Relaxed surfaces of MgNiSb (F-43m)

Miller indices refer to the conventional cell with roughly a = 6.0 Å. A slab's termination, or an adsorbate's site, needn't be the most stable one. Unless it was free, the lattice is the bulk crystal's, which may come from another functional.

A (110) slab with N added as an adsorbate (8 Mg, 1 N, 8 Ni and 8 Sb atoms), relaxed in RPBE with the first 12 atoms held:
25
Lattice="4.3487 6.15 0 -4.3487 6.15 0 0 0 20.8431" pbc="T T F"
Sb 0 3.026 5.87
Mg 0 6.145 5.932
Sb 0 9.176 5.87
Mg 0 12.295 5.932
Ni -2.174 7.79 6.078
Ni 2.174 7.79 6.078
Ni 0 4.57 8.049
Sb -2.174 6.134 8.047
Sb 2.174 6.134 8.047
Ni 0 10.72 8.049
Mg -2.174 3.086 8.149
Mg 2.174 3.086 8.149
Sb 0 2.898 10.094
Mg 0 12.237 10.18
Mg 0 6.081 10.326
Ni -2.174 7.632 10.296
Ni 2.174 7.632 10.296
Sb 0 9.179 10.299
N 0 3.572 12.17
Ni 0 10.877 12.271
Mg -2.052 3.215 12.376
Mg 2.052 3.215 12.376
Sb -2.328 6.304 12.555
Sb 2.328 6.304 12.555
Ni 0 5.249 12.806

A (110) slab with N added as an adsorbate (8 Mg, 1 N, 8 Ni and 8 Sb atoms), relaxed in RPBE with the first 12 atoms held:
25
Lattice="4.3487 6.15 0 -4.3487 6.15 0 0 0 20.8431" pbc="T T F"
Sb 0 3.026 5.87
Mg 0 6.145 5.932
Sb 0 9.176 5.87
Mg 0 12.295 5.932
Ni -2.174 7.79 6.078
Ni 2.174 7.79 6.078
Ni 0 4.57 8.049
Sb -2.174 6.134 8.047
Sb 2.174 6.134 8.047
Ni 0 10.72 8.049
Mg -2.174 3.086 8.149
Mg 2.174 3.086 8.149
Mg 0.014 6.126 10.242
Ni -2.174 7.571 10.218
Mg -0.014 12.276 10.242
Sb 0.059 3.021 10.277
Ni 2.174 7.701 10.265
Sb -0.059 9.171 10.277
Mg -2.174 3.322 12.202
Ni 0.367 4.679 12.362
Ni -0.367 10.829 12.362
Sb -2.174 6.008 12.532
Mg -2.174 8.742 12.495
Sb 2.174 6.644 12.634
N 2.174 4.545 12.878

A (110) slab (8 Mg, 8 Ni and 8 Sb atoms), relaxed in RPBE with the first 12 atoms held:
24
Lattice="4.3487 6.15 0 -4.3487 6.15 0 0 0 20.8431" pbc="T T F"
Sb 0 3.026 5.87
Mg 0 6.145 5.932
Sb 0 9.176 5.87
Mg 0 12.295 5.932
Ni -2.174 7.79 6.078
Ni 2.174 7.79 6.078
Ni 0 4.57 8.049
Sb -2.174 6.134 8.047
Sb 2.174 6.134 8.047
Ni 0 10.72 8.049
Mg -2.174 3.086 8.149
Mg 2.174 3.086 8.149
Mg 0 0.012 10.189
Mg 0 6.162 10.189
Sb 0 3.062 10.29
Ni -2.175 7.644 10.297
Ni 2.175 7.644 10.297
Sb 0 9.212 10.29
Ni 0 4.719 12.264
Ni 0 10.869 12.265
Mg -2.175 3.077 12.402
Mg 2.175 3.077 12.402
Sb -2.174 6.1 12.467
Sb 2.174 6.1 12.467
